Relaxed point defects in Ag2HgGeTe2S2 (Pmn21)

Each is one defect in a periodic cell, named by the atoms that it adds and removes. Nearby atoms may have rearranged, and its site needn't be the most stable one. Unless it was free, the lattice is the bulk crystal's, which may come from another functional.

One S vacancy (Ag12Ge6Hg6S11Te12, charge +2), relaxed in r2SCAN+rVV10:
47
Lattice="0 7.2984 -6.8824 8.6016 0 -6.8824 -8.6016 -7.2984 -6.8824" pbc="T T T"
S 0.043 -0.956 -17.929
Ge -0.034 1.155 -17.161
S -0.007 1.215 -14.915
Te 6.345 4.911 -14.694
Te -2.363 -2.598 -14.561
S -4.138 0.958 -14.581
S 4.26 1.038 -14.495
Hg 0.04 -1.308 -14.389
Ag 2.081 2.146 -13.886
Ag -2.066 2.244 -13.913
Ge -4.282 -1.096 -13.709
S -4.349 -1.085 -11.474
S 4.375 -1.093 -11.488
S 4.347 5.887 -11.497
Te 1.929 -4.851 -11.363
Te -2.101 -4.998 -11.265
Te -2.118 2.429 -11.167
Te 2.034 2.475 -11.159
Te 6.593 2.474 -11.138
Ag 2.174 5.276 -10.452
Ag -2.756 -2.539 -10.37
Ag 2.71 -2.46 -10.379
Ag -6.399 -2.153 -10.435
Ag 6.508 5.191 -10.389
Hg -4.361 -6.399 -10.294
Hg -4.51 1.192 -10.163
Hg 4.323 1.183 -10.143
Ge -0.038 1.578 -10.038
S -0.055 1.5 -7.86
Te -6.171 -2.582 -7.709
Te 2.224 -2.437 -7.743
Te -2.185 -2.339 -7.748
Te 2.276 4.902 -7.742
S 4.255 0.955 -7.585
Ag -6.363 -5.425 -7.155
Ag 6.501 1.907 -7.09
Ag 2.182 2.206 -6.968
Ge -4.263 -1.069 -6.852
Ag -2.264 2.259 -6.947
Ge 4.292 -1.165 -6.843
Hg 0.053 -0.932 -6.847
Hg 0.002 6.195 -6.754
S 0.015 -0.979 -4.268
Te 2.058 2.427 -4.264
Ag -2.155 -2.109 -3.661
Ge 0.005 1.106 -3.414
S 0.037 1.227 -1.185

One S vacancy (Ag12Ge6Hg6S11Te12, charge -2), loosely relaxed in r2SCAN+rVV10:
47
Lattice="0 7.2984 -6.8824 8.6016 0 -6.8824 -8.6016 -7.2984 -6.8824" pbc="T T T"
S 0.001 -1.107 -18.213
Ge 0.001 0.828 -16.908
Te 6.326 4.797 -14.692
Te 1.967 -2.215 -14.557
Te -1.983 -2.194 -14.466
S -4.325 0.969 -14.544
Ag -2.156 -4.977 -14.018
Hg 0.004 0.532 -13.927
Ge -4.205 -1.143 -13.737
Ag -2.27 2.136 -13.68
Ag 2.331 2.109 -13.696
S -4.289 -1.292 -11.493
S 4.25 -1.348 -11.515
S 4.371 5.998 -11.461
Te 1.891 -4.934 -11.277
Te -1.919 -4.965 -11.234
S -0.001 -0.999 -11.078
Te 6.53 2.419 -11.147
Te -2.05 2.386 -10.972
Te 1.988 2.434 -10.996
Ag -2.117 -2.254 -10.587
Ag 2.074 -2.264 -10.481
Ag 2.179 5.272 -10.497
Ag -6.449 -2.068 -10.42
Hg -4.209 -6.142 -10.314
Hg 4.264 0.96 -10.289
Hg -4.497 1.096 -10.348
Ag 6.516 5.17 -10.325
Ge -0.025 0.984 -10.162
S 0.006 1.191 -7.914
Te -2.349 -2.578 -7.815
Te 2.413 4.787 -7.803
Te 2.29 -2.546 -7.723
S -4.281 0.857 -7.681
S 4.358 0.897 -7.648
Ag -6.466 -4.985 -7.177
Ag -2.173 2.088 -6.99
Ag 2.204 2.061 -6.991
Hg 0.087 6.125 -6.956
Ge -4.419 -1.243 -6.888
Hg -0.068 -1.223 -6.909
Ge 4.345 -1.189 -6.809
S -0.012 -0.986 -4.259
Te 2.035 2.437 -4.281
Ag -2.186 -2.107 -3.653
Ge -0.013 1.104 -3.419
S -0.028 1.204 -1.189

One S vacancy (Ag12Ge6Hg6S11Te12, charge +1, atomic moments summing to 0.7 μB), relaxed in r2SCAN+rVV10:
47
Lattice="0 7.2984 -6.8824 8.6016 0 -6.8824 -8.6016 -7.2984 -6.8824" pbc="T T T"
S 0.036 -0.946 -17.932
Ge -0.025 1.164 -17.149
S -0.006 1.241 -14.905
Te 6.319 4.906 -14.702
Te -2.353 -2.582 -14.568
S -4.141 0.957 -14.574
S 4.251 1.029 -14.532
Hg 0.05 -1.277 -14.381
Ag 2.104 2.137 -13.816
Ag -2.077 2.217 -13.828
Ge -4.282 -1.097 -13.696
S -4.349 -1.074 -11.464
S 4.367 -1.082 -11.483
S 4.34 5.92 -11.498
Te 1.943 -4.837 -11.328
Te -2.094 -4.972 -11.246
Te -1.983 2.441 -11.117
Te 1.899 2.467 -11.121
Te 6.578 2.463 -11.143
Ag 2.155 5.238 -10.478
Ag 2.672 -2.406 -10.353
Ag -6.402 -2.145 -10.43
Ag 6.5 5.168 -10.413
Hg -4.366 -6.377 -10.284
Ag -2.731 -2.497 -10.331
Hg -4.352 1.308 -10.254
Hg 4.201 1.279 -10.238
Ge -0.035 0.946 -10.128
S -8.56 -6.069 -8.055
S -0.052 1.516 -7.916
Te -6.16 -2.571 -7.701
Te 2.186 -2.426 -7.708
Te -2.155 -2.345 -7.702
Te 2.283 4.897 -7.748
S 4.268 0.957 -7.624
Ag -6.362 -5.402 -7.127
Ag 6.497 1.917 -7.08
Ag -2.256 2.234 -6.977
Ag 2.181 2.182 -6.997
Ge 4.271 -1.147 -6.852
Ge -4.24 -1.054 -6.848
Hg 0.058 -0.771 -6.849
Hg -0.016 6.167 -6.77
S 0.015 -0.96 -4.261
Te 2.056 2.435 -4.274
Ag -2.151 -2.105 -3.678
Ge -0.001 1.121 -3.404

One S vacancy (Ag12Ge6Hg6S11Te12, charge -1, atomic moments summing to 0.7 μB), relaxed in r2SCAN+rVV10:
47
Lattice="0 7.2984 -6.8824 8.6016 0 -6.8824 -8.6016 -7.2984 -6.8824" pbc="T T T"
S 0.005 -1.029 -18.075
Ge -0.008 0.981 -16.962
Te 6.34 4.804 -14.659
S -4.313 0.942 -14.56
Te 1.993 -2.25 -14.508
Te -2.006 -2.231 -14.443
Hg 0.016 0.304 -14.135
Ag -2.157 -5.016 -14.009
Ag 2.304 2.072 -13.751
Ge -4.224 -1.159 -13.72
Ag -2.232 2.074 -13.738
S -4.293 -1.301 -11.472
S 4.275 -1.333 -11.497
S 4.369 5.991 -11.458
Te -1.961 -4.924 -11.213
Te 1.929 -4.893 -11.241
S 0.004 -0.941 -11.219
Te 1.981 2.443 -11.064
Te 6.541 2.422 -11.142
Te -2.027 2.407 -11.045
Ag -2.077 -2.182 -10.563
Ag 2.053 -2.179 -10.484
Ag 2.189 5.255 -10.46
Ag -6.444 -2.084 -10.369
Hg -4.434 1.081 -10.366
Hg -4.275 -6.178 -10.336
Hg 4.257 0.993 -10.293
Ag 6.503 5.153 -10.303
Ge -0.018 1.005 -10.199
S -0.006 1.175 -7.952
S 8.58 1.208 -8.041
Te -2.329 -2.576 -7.813
Te 2.363 4.794 -7.76
Te 2.278 -2.537 -7.741
S -4.282 0.848 -7.697
S 4.34 0.897 -7.648
Ag -6.454 -5.028 -7.154
Ag 2.18 2.043 -6.996
Ag -2.178 2.081 -6.99
Ge -4.388 -1.24 -6.867
Hg -0.064 -1.216 -6.868
Hg 0.062 6.148 -6.865
Ge 4.331 -1.19 -6.811
Te 2.007 2.451 -4.284
S 0.002 -0.989 -4.237
Ag -2.173 -2.105 -3.618
Ge -0.018 1.098 -3.394

One Te vacancy (Ag12Ge6Hg6S12Te11, charge +2), relaxed in r2SCAN+rVV10:
47
Lattice="0 7.2984 -6.8824 8.6016 0 -6.8824 -8.6016 -7.2984 -6.8824" pbc="T T T"
S 0.092 -0.92 -18.113
Ge -0.593 0.791 -16.975
S -0.024 -6.024 -14.909
S 0.049 1.19 -14.937
Te -2.263 -2.452 -14.654
Te 6.259 4.774 -14.613
Te 2.236 -2.487 -14.455
S 4.277 0.916 -14.525
S -4.171 0.97 -14.548
Ag 2.198 2.199 -13.961
Ag -2.159 -5.162 -13.922
Ag -2.032 2.141 -13.907
Ge -4.294 -1.124 -13.752
Hg -0.054 -1.14 -13.572
S -4.436 -1.313 -11.504
S 4.356 6.045 -11.476
S 4.408 -1.275 -11.441
Te -2.07 -4.803 -11.2
Te -2.047 2.492 -11.214
Te 2.034 2.476 -11.243
Te 6.531 2.464 -11.161
S -0.047 -0.937 -11.018
Ag 2.19 5.195 -10.474
Ag 6.56 5.21 -10.504
Ag -2.262 -2.059 -10.43
Hg -4.473 -6.237 -10.308
Ag -6.528 -2.159 -10.29
Ag 2.254 -1.506 -10.346
Ge -0.001 1.199 -10.291
Hg 4.248 1.087 -10.241
Hg -3.711 0.641 -10.061
S -0.008 1.361 -8.059
Te 2.225 -2.407 -7.796
Te 2.3 4.825 -7.756
Te -2.236 -2.431 -7.729
S 4.32 0.957 -7.647
Ag -6.337 -5.231 -7.537
Hg -0.041 6.149 -7.081
Ag -2.16 2.039 -6.977
Ag 2.171 2.078 -7.04
Ge -4.284 -1.177 -6.782
Ge 4.285 -1.134 -6.836
Hg 0 -0.962 -6.827
Te 1.95 2.494 -4.345
S 0.03 -0.937 -4.227
Ag -2.062 -2.112 -3.528
Ge -0.049 1.142 -3.395

One Te vacancy (Ag12Ge6Hg6S12Te11, charge -2), relaxed in r2SCAN+rVV10:
47
Lattice="0 7.2984 -6.8824 8.6016 0 -6.8824 -8.6016 -7.2984 -6.8824" pbc="T T T"
S 0.057 -1.027 -17.868
Ge 0.497 1.202 -17.178
S -0.029 1.241 -14.871
Te 6.374 4.835 -14.685
Te -2.289 -2.487 -14.614
Te 2.226 -2.43 -14.516
S -4.224 0.855 -14.527
Ag 2.19 1.942 -13.908
Ag -2.079 -5.214 -13.836
Ag -2.101 2.142 -13.715
Ge -4.324 -1.216 -13.614
Hg -0.086 -0.985 -13.648
S 4.266 5.976 -11.517
S 4.463 -1.184 -11.44
S -4.401 -1.001 -11.435
Hg 3.122 -4.556 -11.259
Te 1.984 2.393 -11.191
Te 6.687 2.467 -11.158
Te -1.808 -4.859 -11.134
S 0.003 -1.072 -11.025
Te -2.32 2.087 -10.986
Ag -2.348 -2.143 -10.554
Ag 2.116 5.133 -10.482
Ag 6.424 5.287 -10.459
Ag -6.367 -2.234 -10.425
Ag 2.283 -1.882 -10.42
Hg -4.026 -6.241 -10.255
Hg 4.334 1.196 -10.274
Ge -0.077 1.065 -10.247
S -8.535 -6.139 -7.975
S 0.009 1.236 -7.986
Te -2.339 -2.494 -7.766
S -4.294 0.878 -7.809
Te 2.273 -2.524 -7.748
Te 2.263 4.797 -7.746
S 4.359 0.926 -7.634
Ag -6.292 -5.135 -7.2
Ag -2.24 2.073 -7.021
Ag 2.181 2.07 -6.985
Ge 4.33 -1.19 -6.872
Hg -0.053 -1.127 -6.881
Ge -4.296 -1.071 -6.808
Hg 0.016 6.103 -6.616
S -0.037 -1.018 -4.225
Te 2.154 2.329 -4.234
Ag -2.075 -2.513 -3.756
Ge 0.06 1.054 -3.341

One Te vacancy (Ag12Ge6Hg6S12Te11, charge +1, atomic moments summing to 0.7 μB), loosely relaxed in r2SCAN+rVV10:
47
Lattice="0 7.2984 -6.8824 8.6016 0 -6.8824 -8.6016 -7.2984 -6.8824" pbc="T T T"
S 0.188 -0.909 -18.109
Ge -1.045 0.434 -16.755
S 0.106 1.237 -14.957
Te 6.306 4.812 -14.655
Te -2.208 -2.467 -14.562
S -4.171 0.97 -14.606
S 4.331 0.903 -14.522
Te 2.195 -2.49 -14.407
Ag 2.245 2.155 -13.95
Ag -2.152 -5.208 -13.882
Ag -2.006 2.078 -13.922
Ge -4.283 -1.112 -13.791
Hg -0.032 -0.906 -13.567
S -4.482 -1.298 -11.538
S 4.381 6.101 -11.478
S 4.386 -1.273 -11.449
Te -1.918 -4.784 -11.202
Te -2.063 2.478 -11.215
Te 2.023 2.483 -11.232
Te 6.514 2.477 -11.145
S -0.064 -0.94 -10.999
Hg -4.357 -5.999 -10.469
Ag -2.315 -2.085 -10.474
Ag 2.208 5.244 -10.535
Ag 6.584 5.228 -10.429
Ag 2.24 -1.522 -10.327
Ge -0.014 1.197 -10.282
Ag -6.517 -2.197 -10.243
Hg 4.241 1.092 -10.241
Hg -3.716 0.607 -10.069
S 8.576 1.233 -8.038
S -0.006 1.345 -8.05
Te -2.264 -2.464 -7.754
Te 2.254 -2.435 -7.78
Te 2.299 4.86 -7.814
S 4.324 0.943 -7.651
Ag -6.342 -5.241 -7.573
Ag 2.192 2.134 -7.085
Ag -2.141 2.122 -6.967
Hg -0.018 -1.003 -6.873
Hg -0.015 6.143 -6.893
Ge -4.3 -1.198 -6.795
Ge 4.314 -1.147 -6.831
Te 1.896 2.49 -4.382
S 0.009 -0.948 -4.263
Ag -2.084 -2.118 -3.572
Ge -0.064 1.12 -3.396

One Te vacancy (Ag12Ge6Hg6S12Te11, charge -1, atomic moments summing to 0.7 μB), relaxed in r2SCAN+rVV10:
47
Lattice="0 7.2984 -6.8824 8.6016 0 -6.8824 -8.6016 -7.2984 -6.8824" pbc="T T T"
Hg 2.781 2.515 -18.046
S 0.097 -0.977 -17.891
Ge 0.256 1.197 -17.153
S -0.009 1.245 -14.877
Te 6.39 4.812 -14.658
Te -2.257 -2.477 -14.631
S -4.19 0.878 -14.551
Te 2.269 -2.444 -14.511
Ag -2.067 -5.211 -13.879
Ag 2.212 1.954 -13.911
Ag -2.092 2.18 -13.728
Ge -4.291 -1.19 -13.63
Hg -0.037 -1.04 -13.641
S -4.353 -0.967 -11.451
S 4.356 6.003 -11.497
S 4.47 -1.304 -11.412
Te -1.908 -4.839 -11.161
Te 1.948 2.417 -11.186
Te 6.602 2.399 -11.122
S 0.015 -1.027 -11.024
Te -2.328 2.16 -10.995
Ag -2.317 -2.104 -10.555
Ag 2.197 5.168 -10.478
Ag 6.516 5.171 -10.493
Ag -6.299 -2.167 -10.421
Ag 2.288 -1.895 -10.38
Hg -4.194 -6.226 -10.276
Ge -0.12 1.106 -10.257
Hg 4.215 1.066 -10.297
S -8.517 -6.124 -7.969
S 0.006 1.252 -8.004
Te -2.304 -2.478 -7.787
Te 2.304 4.798 -7.753
Te 2.293 -2.534 -7.719
S -4.269 0.881 -7.745
S 4.371 0.919 -7.652
Ag -6.275 -5.152 -7.214
Ag -2.196 2.07 -6.989
Ag 2.198 2.052 -7.023
Ge 4.354 -1.182 -6.86
Hg -0.032 -1.109 -6.885
Ge -4.263 -1.082 -6.783
Hg 0.042 6.098 -6.685
Te 2.073 2.403 -4.283
S 0.033 -0.992 -4.231
Ag -1.974 -2.452 -3.7
Ge 0.038 1.072 -3.336

One Ag vacancy (Ag11Ge6Hg6S12Te12, charge -1), loosely relaxed in r2SCAN+rVV10:
47
Lattice="0 7.2984 -6.8824 8.6016 0 -6.8824 -8.6016 -7.2984 -6.8824" pbc="T T T"
S -0.009 -0.943 -17.962
Ge -0.03 1.143 -17.097
S 0.004 -6.044 -14.915
S 0.134 1.372 -14.894
Te -2.212 -2.393 -14.622
Te 2.291 -2.443 -14.588
Te 6.345 4.868 -14.634
S -4.263 0.972 -14.536
S 4.192 1.02 -14.401
Ag -2.138 -5.147 -13.927
Ag -2.058 2.068 -13.906
Ge -4.275 -1.121 -13.714
Hg 0.068 -0.935 -13.711
S 4.32 -1.27 -11.459
S -4.302 -1.23 -11.479
Te 1.912 2.384 -11.521
S 4.291 6.077 -11.501
Te 2.001 -4.861 -11.196
Te -2.045 -4.85 -11.185
Te -2.1 2.388 -11.155
Te 6.532 2.42 -11.155
S 0.031 -0.96 -11.08
Ag -2.147 -2.1 -10.478
Ag 2.16 4.992 -10.53
Ag 6.418 5.174 -10.493
Ag -6.447 -2.09 -10.43
Ag 2.173 -2.145 -10.357
Hg 4.099 1.145 -10.364
Hg -4.347 -6.208 -10.272
Ge 0.004 1.153 -10.283
Hg -4.404 1.083 -10.081
S 0.001 1.285 -8.035
Te 2.308 4.849 -7.77
Te 2.354 -2.613 -7.651
Te -2.259 -2.448 -7.734
S 4.321 0.983 -7.715
Ag -6.432 -5.206 -7.026
Ag -2.185 2.092 -7.022
Ag 2.171 2.105 -7.019
Hg 0.104 -1.118 -6.919
Ge 4.294 -1.102 -6.87
Ge -4.279 -1.087 -6.816
Hg 0.027 6.203 -6.816
Te 1.99 2.467 -4.301
S 0.04 -0.968 -4.244
Ag -2.116 -2.153 -3.625
Ge -0.027 1.102 -3.392

One Hg vacancy (Ag12Ge6Hg5S12Te12, charge -2), relaxed in r2SCAN+rVV10:
47
Lattice="0 7.2984 -6.8824 8.6016 0 -6.8824 -8.6016 -7.2984 -6.8824" pbc="T T T"
S -0.009 -0.947 -18.002
Ge -0.015 1.146 -17.116
S -0.013 -6.036 -14.91
S -0.005 1.036 -14.936
Te 6.356 4.873 -14.647
Te -2.006 -2.221 -14.455
Te 2.023 -2.233 -14.471
S -4.314 0.95 -14.486
S 4.335 0.925 -14.535
Ag -2.191 -4.961 -14.052
Ag 2.079 1.993 -13.963
Ag -2.049 2.041 -13.932
Ge -4.215 -1.187 -13.729
S -4.323 -1.302 -11.475
S 4.321 -1.291 -11.497
S 4.336 6.052 -11.474
Te 2.003 -4.851 -11.252
Te -2.038 -4.872 -11.243
S 0.006 -0.929 -11.185
Te -2.044 2.389 -11.171
Te 1.967 2.438 -11.217
Te 6.551 2.463 -11.138
Ag -2.093 -2.123 -10.526
Ag 2.094 -2.109 -10.48
Ag 2.174 5.171 -10.477
Ag -6.451 -2.079 -10.322
Hg -4.384 1.052 -10.278
Hg 4.217 1.051 -10.341
Ag 6.438 5.21 -10.304
Hg -4.292 -6.19 -10.2
Ge -0.025 1.037 -10.245
S 0.002 1.291 -7.995
Te -2.297 -2.493 -7.768
Te 2.295 -2.49 -7.726
S 4.332 0.949 -7.688
Te 2.295 4.847 -7.748
Ag -6.408 -4.969 -7.173
Ag -2.16 2.145 -6.984
Ag 2.194 2.106 -6.998
Ge -4.377 -1.202 -6.876
Hg -0.023 -1.099 -6.907
Ge 4.318 -1.131 -6.833
Hg 0.045 6.233 -6.795
Te 2.02 2.464 -4.277
S 0.01 -0.955 -4.24
Ag -2.136 -2.177 -3.634
Ge -0.016 1.121 -3.381

One Hg vacancy (Ag12Ge6Hg5S12Te12, charge -1, atomic moments summing to 0.7 μB), relaxed in r2SCAN+rVV10:
47
Lattice="0 7.2984 -6.8824 8.6016 0 -6.8824 -8.6016 -7.2984 -6.8824" pbc="T T T"
S -0.015 -0.929 -17.996
Ge -0.021 1.166 -17.116
S -0.008 -6.05 -14.893
S -0.005 1.033 -14.934
Te 6.36 4.868 -14.649
Te 2.034 -2.253 -14.51
Te -1.999 -2.229 -14.469
S 4.323 0.921 -14.527
S -4.303 0.951 -14.49
Ag -2.187 -4.969 -14.062
Ag 2.075 1.998 -13.959
Ag -2.042 2.042 -13.93
Ge -4.215 -1.177 -13.723
S -4.312 -1.296 -11.475
S 4.315 -1.291 -11.491
S 4.331 6.053 -11.473
Te -2.048 -4.861 -11.246
Te 2.01 -4.845 -11.249
S 0 -0.919 -11.174
Te -2.046 2.391 -11.164
Te 1.963 2.436 -11.209
Te 6.546 2.469 -11.121
Ag -2.084 -2.133 -10.531
Ag 2.084 -2.117 -10.491
Ag 2.163 5.164 -10.5
Ag -6.454 -2.076 -10.366
Hg -4.376 1.047 -10.274
Hg 4.21 1.046 -10.337
Ag 6.44 5.206 -10.325
Hg -4.297 -6.203 -10.212
Ge -0.028 1.045 -10.223
S -0.003 1.296 -7.97
Te -2.298 -2.506 -7.764
Te 2.314 4.84 -7.765
Te 2.288 -2.492 -7.729
S 4.331 0.947 -7.684
Ag -6.408 -4.981 -7.171
Ag 2.199 2.12 -7.003
Ag -2.174 2.159 -6.986
Ge -4.365 -1.197 -6.862
Hg -0.022 -1.095 -6.901
Ge 4.32 -1.134 -6.831
Hg 0.058 6.214 -6.788
Te 2.021 2.476 -4.266
S 0.005 -0.941 -4.236
Ag -2.134 -2.18 -3.64
Ge -0.017 1.127 -3.366

One Ge vacancy (Ag12Ge5Hg6S12Te12, charge -4), loosely relaxed in r2SCAN+rVV10:
47
Lattice="0 7.2984 -6.8824 8.6016 0 -6.8824 -8.6016 -7.2984 -6.8824" pbc="T T T"
S 0.025 -0.894 -18.045
S 0.018 1.321 -14.908
Te 6.339 4.856 -14.748
Te -2.179 -2.416 -14.609
Te 2.2 -2.399 -14.624
S -4.272 0.946 -14.572
S 4.297 0.972 -14.545
Ag 2.08 2.015 -13.787
Ag -2.07 2.075 -13.832
Ge -4.239 -1.107 -13.731
Ag -2.038 -5.095 -13.63
Hg -0.016 -0.699 -13.575
S -4.254 -1.279 -11.487
S 4.315 -1.213 -11.5
S 4.386 6.099 -11.481
Te 1.701 -4.849 -11.247
Te 6.502 2.465 -11.153
Te -2.172 2.321 -11.069
Te 1.981 2.481 -11.084
S 0.008 -1.016 -10.966
Te -1.644 -5.11 -10.934
Ag -2.168 -2.47 -10.707
Ag 2.193 5.346 -10.566
Hg -4.198 -5.728 -10.524
Ag 2.218 -2.293 -10.526
Ag -6.485 -1.932 -10.457
Ag 6.578 5.266 -10.466
Hg -4.776 1.112 -10.352
Ge -0.066 1.099 -10.236
Hg 4.246 1.077 -10.208
S 0.008 1.23 -7.982
Te 2.375 4.837 -7.865
Te -2.359 -2.48 -7.834
Te 2.342 -2.495 -7.746
S 4.414 0.967 -7.603
Ag -6.405 -5.175 -7.028
Hg -0.032 -1.218 -6.971
Ag 2.216 2.117 -7.027
Ag -2.158 2.155 -7.015
Ge -4.343 -1.122 -6.868
Ge 4.354 -1.145 -6.809
Hg 0.088 5.944 -6.624
S -0.021 -0.945 -4.308
Te 1.879 2.516 -4.318
Ag -2.135 -2.204 -3.744
Ge -0.066 1.118 -3.358
S -0.007 1.139 -1.152

One Ge vacancy (Ag12Ge5Hg6S12Te12, charge -3, atomic moments summing to 0.7 μB), loosely relaxed in r2SCAN+rVV10:
47
Lattice="0 7.2984 -6.8824 8.6016 0 -6.8824 -8.6016 -7.2984 -6.8824" pbc="T T T"
S -0.013 -0.812 -17.988
S -0.046 1.327 -15.051
Te 6.346 4.869 -14.742
Te -2.179 -2.418 -14.574
Te 2.17 -2.402 -14.594
S -4.274 0.945 -14.504
S 4.259 0.974 -14.538
Ag 1.992 2.012 -13.857
Ag -2.024 -5.159 -13.821
Ag -2.028 2.051 -13.79
Ge -4.266 -1.15 -13.711
Hg -0.025 -0.634 -13.612
S -4.332 -1.292 -11.467
S 4.308 -1.218 -11.495
S 4.4 6.083 -11.488
Te 1.657 -4.861 -11.244
Te 6.578 2.454 -11.177
Te -1.647 -4.924 -11.127
Te -2.188 2.334 -11.053
Te 1.984 2.484 -11.14
S 0.017 -0.964 -11.001
Ag -2.184 -2.287 -10.589
Ag 2.207 5.312 -10.565
Ag 2.204 -2.293 -10.536
Ag -6.589 -2.032 -10.466
Ag 6.593 5.215 -10.448
Hg -4.015 -5.995 -10.317
Hg -4.789 1.106 -10.315
Hg 4.263 1.1 -10.254
Ge -0.057 1.137 -10.224
S 0.009 1.262 -7.974
Te 2.332 4.842 -7.852
Te -2.353 -2.491 -7.78
Te 2.343 -2.488 -7.749
S 4.381 0.979 -7.632
Ag -6.447 -5.19 -7.029
Hg -0.014 -1.182 -6.972
Ag 2.203 2.144 -6.984
Ag -2.192 2.162 -7.041
Ge -4.36 -1.124 -6.865
Ge 4.356 -1.127 -6.829
Hg 0.062 5.903 -6.543
S 0.005 -0.944 -4.321
Te 2.094 2.452 -4.253
Ag -2.122 -2.186 -3.741
Ge 0.023 1.121 -3.389
S 0.018 1.095 -1.183

One interstitial S atom (Ag12Ge6Hg6S13Te12, charge -2), loosely relaxed in r2SCAN+rVV10:
49
Lattice="0 7.2984 -6.8824 8.6016 0 -6.8824 -8.6016 -7.2984 -6.8824" pbc="T T T"
S -0.121 -1.11 -18.136
Ge 0.298 1.017 -17.22
Hg 2.811 0.593 -16.639
S -0.192 1.405 -14.867
Te 6.26 4.882 -14.848
Te -2.228 -2.456 -14.615
Te 2.225 -2.332 -14.637
S -4.359 0.851 -14.607
S 4.353 1.005 -14.507
Ag 2.054 1.967 -13.903
Ag -2.319 2.171 -13.846
Ag -2.087 -5.162 -13.735
Ge -4.325 -1.212 -13.722
Hg -0.036 -0.856 -13.702
S 0.929 -4.538 -11.853
S -4.312 -1.269 -11.525
S 4.625 -1.041 -11.47
S 4.279 5.948 -11.531
Te 3.298 -4.316 -11.271
Te 6.499 2.443 -11.233
Te 1.965 2.474 -11.199
S 0.082 -1.035 -11.075
Te -2.221 2.085 -11.11
Te -2.07 -4.992 -11.017
Ag -6.5 -2.187 -10.554
Ag -2.164 -2.194 -10.611
Ag 6.391 5.126 -10.455
Ag 2.11 5.238 -10.499
Ag 2.402 -1.729 -10.4
Hg -4.393 -6.269 -10.349
Ge -0.04 1.084 -10.289
Hg 4.189 1.214 -10.169
S 8.559 1.246 -8.088
S 0.01 1.224 -8.037
Te 2.231 -2.474 -7.754
Te -2.371 -2.442 -7.828
Te 2.234 4.811 -7.802
S 4.35 0.974 -7.584
Ag -6.362 -5.127 -7.155
Ag 2.151 2.104 -7.053
Ag -2.098 2.232 -7.106
Ge 4.275 -1.163 -6.876
Hg -0.082 -1.147 -6.91
Hg -0.079 6.199 -6.906
Ge -4.286 -1.05 -6.791
S -0.033 -0.967 -4.288
Te 1.939 2.398 -4.328
Ag -1.983 -2.522 -3.898
Ge -0.116 1.105 -3.424

One interstitial S atom (Ag12Ge6Hg6S13Te12, charge -1, atomic moments summing to 0.7 μB), loosely relaxed in r2SCAN+rVV10:
49
Lattice="0 7.2984 -6.8824 8.6016 0 -6.8824 -8.6016 -7.2984 -6.8824" pbc="T T T"
S -0.012 -0.96 -18.154
Te 3.317 2.823 -17.968
Ge -0.088 1.159 -17.264
S -0.101 1.408 -14.968
S 0.034 -6.006 -14.926
Te 6.274 4.869 -14.87
Te -2.234 -2.42 -14.677
S -4.418 0.861 -14.587
Te 2.237 -2.331 -14.547
S 4.404 0.993 -14.462
Ag -2.299 2.099 -13.975
Ag -2.098 -5.16 -13.866
Ag 2.133 1.952 -13.932
Ge -4.343 -1.232 -13.734
Hg -0.079 -0.877 -13.702
S 0.881 -4.455 -11.603
S -4.29 -1.346 -11.552
S 4.335 5.892 -11.571
S 4.607 -1.119 -11.44
Te -2.214 2.119 -11.223
Te 1.925 2.482 -11.224
Te 6.536 2.507 -11.188
Te -2.319 -4.972 -11.117
S 0.085 -1.015 -11.094
Ag -2.136 -2.16 -10.576
Ag 6.515 5.241 -10.493
Ag 2.148 5.256 -10.504
Ag -6.472 -2.218 -10.438
Ag 2.41 -1.699 -10.412
Hg -4.539 -6.461 -10.275
Ge -0.074 1.093 -10.293
Hg 4.203 1.229 -10.276
Hg -5.799 0.424 -9.758
S -0.018 1.206 -8.051
Te -2.337 -2.465 -7.822
Te 2.243 -2.486 -7.772
Te 2.226 4.786 -7.814
S 4.336 0.971 -7.653
Ag 2.145 2.067 -7.092
Ag -2.072 2.264 -7.052
Hg -0.091 6.186 -6.97
Ag -6.357 -5.045 -6.939
Hg -0.056 -1.168 -6.868
Ge 4.288 -1.154 -6.923
Ge -4.239 -1.051 -6.769
Te 1.957 2.42 -4.354
S -0.004 -0.93 -4.245
Ag -1.928 -2.523 -3.923
Ge -0.083 1.15 -3.391

One interstitial Te atom (Ag12Ge6Hg6S12Te13, charge -2), relaxed in r2SCAN+rVV10:
49
Lattice="0 7.2984 -6.8824 8.6016 0 -6.8824 -8.6016 -7.2984 -6.8824" pbc="T T T"
S 0.019 -1.152 -17.849
Ge 0.385 0.969 -16.818
Te 1.876 -1.319 -15.028
S -0.502 1.397 -14.676
Te 6.409 4.914 -14.711
Te -2.262 -2.737 -14.495
S -4.257 0.543 -14.398
S 4.155 1.272 -14.163
Ag -1.885 -5.533 -13.904
Ag 1.762 2.05 -13.801
Ge -4.351 -1.487 -13.594
Hg -0.391 -0.987 -13.327
Te 2.233 -5.004 -11.523
S 4.277 5.73 -11.473
S -4.369 -1.359 -11.391
Te -2.033 2.214 -11.388
S 4.249 -1.093 -11.341
Te -1.795 -5.244 -11.176
Te 1.965 2.358 -11.065
Te 6.718 2.4 -11.059
S -0.007 -1.108 -10.822
Ag -6.481 -2.62 -10.745
Ag -2.314 -2.647 -10.703
Ag 2.208 -2.405 -10.515
Ag 2.074 5.091 -10.393
Ag 6.443 5.146 -10.295
Ge -0.087 1.072 -10.08
Hg 4.32 1.173 -10.145
Hg -3.757 -6.712 -9.926
Hg -4.281 1.489 -9.798
Ag -6.584 -4.12 -8.288
Te -2.268 -1.298 -8.206
Ag -2.004 -4.002 -8.119
S -8.277 -6.073 -8.011
S 0.022 1.398 -7.847
Te 2.244 -2.489 -7.732
Te 2.156 4.671 -7.677
S 4.417 0.883 -7.507
Ag 2.259 2.002 -6.914
Ag -2.182 2.272 -6.924
Ge 4.333 -1.26 -6.809
Ge -4.475 -1.142 -6.734
Hg 0.103 -1.039 -6.677
Te -4.382 -3.898 -6.577
Hg 0.039 6.269 -6.61
Te 2.357 1.981 -4.154
S -0.106 -1.127 -4.111
Ag -2.348 -2.445 -3.738
Ge 0.1 0.986 -3.349
